Relaxed crystal structures

NbCu (P4/nmm), relaxed in r2SCAN:
{"group": "P4/nmm", "origin": 2, "cell": {"a": 3.273, "c": 5.669}, "sites": [["Cu", "2c", 0.25, 0.25, 0.1083], ["Nb", "2c", 0.25, 0.25, 0.6387]]}

HfCu (Cm), relaxed in r2SCAN:
{"group": "Cm", "cell": {"a": 6.525, "b": 8.178, "c": 5.162, "beta": 103.04}, "sites": [["Hf", "2a", 0, 0, 0], ["Hf", "2a", 0.4997, 0, 0.0364], ["Hf", "4b", 0.1388, 0.2795, 0.6171], ["Cu", "2a", 0.3083, 0, 0.4814], ["Cu", "2a", 0.896, 0, 0.4646], ["Cu", "4b", 0.2891, 0.2501, 0.1703]]}

Zr7Cu10 (Cmce), relaxed in r2SCAN:
{"group": "Cmce", "cell": {"a": 12.663, "b": 9.281, "c": 9.328}, "sites": [["Zr", "4a", 0, 0, 0], ["Zr", "8d", 0.3111, 0, 0], ["Zr", "8e", 0.25, 0.2648, 0.25], ["Zr", "8f", 0, 0.3097, 0.1936], ["Cu", "16g", 0.1458, 0.0189, 0.2041], ["Cu", "16g", 0.3534, 0.2967, 0.0079], ["Cu", "8f", 0, 0.1063, 0.3982]]}

HfZr3Cu4 (P4mm), relaxed in r2SCAN:
{"group": "P4mm", "cell": {"a": 3.283, "c": 12.73}, "sites": [["Cu", "1a", 0, 0, 0.049], ["Hf", "1b", 0.5, 0.5, 0.1678], ["Zr", "1a", 0, 0, 0.326], ["Cu", "1b", 0.5, 0.5, 0.4502], ["Cu", "1a", 0, 0, 0.545], ["Zr", "1b", 0.5, 0.5, 0.6682], ["Zr", "1a", 0, 0, 0.8302], ["Cu", "1b", 0.5, 0.5, 0.953]]}

HfZrCu2 (P4mm), relaxed in r2SCAN:
{"group": "P4mm", "cell": {"a": 3.275, "c": 6.34}, "sites": [["Cu", "1a", 0, 0, 0.097], ["Hf", "1b", 0.5, 0.5, 0.336], ["Zr", "1a", 0, 0, 0.6546], ["Cu", "1b", 0.5, 0.5, 0.9044]]}

HfZrCu2 (Cm), relaxed in r2SCAN:
{"group": "Cm", "cell": {"a": 6.557, "b": 8.225, "c": 5.188, "beta": 102.61}, "sites": [["Hf", "2a", 0, 0, 0], ["Hf", "2a", 0.5007, 0, 0.037], ["Zr", "4b", 0.1357, 0.2782, 0.6139], ["Cu", "2a", 0.3053, 0, 0.474], ["Cu", "2a", 0.892, 0, 0.4591], ["Cu", "4b", 0.2877, 0.2498, 0.1654]]}

HfZrCu2 (P1), relaxed in r2SCAN:
{"group": "P1", "cell": {"a": 5.209, "b": 5.244, "c": 5.229, "alpha": 97.67, "beta": 98.89, "gamma": 102.38}, "sites": [["Hf", "1a", 0, 0, 0], ["Hf", "1a", 0.4346, 0.5643, 0.0337], ["Zr", "1a", 0.8202, 0.4436, 0.6306], ["Zr", "1a", 0.3827, 0.8869, 0.5963], ["Cu", "1a", 0.2664, 0.3335, 0.471], ["Cu", "1a", 0.8582, 0.9214, 0.4531], ["Cu", "1a", 0.9571, 0.5229, 0.1704], ["Cu", "1a", 0.5509, 0.1149, 0.1486]]}
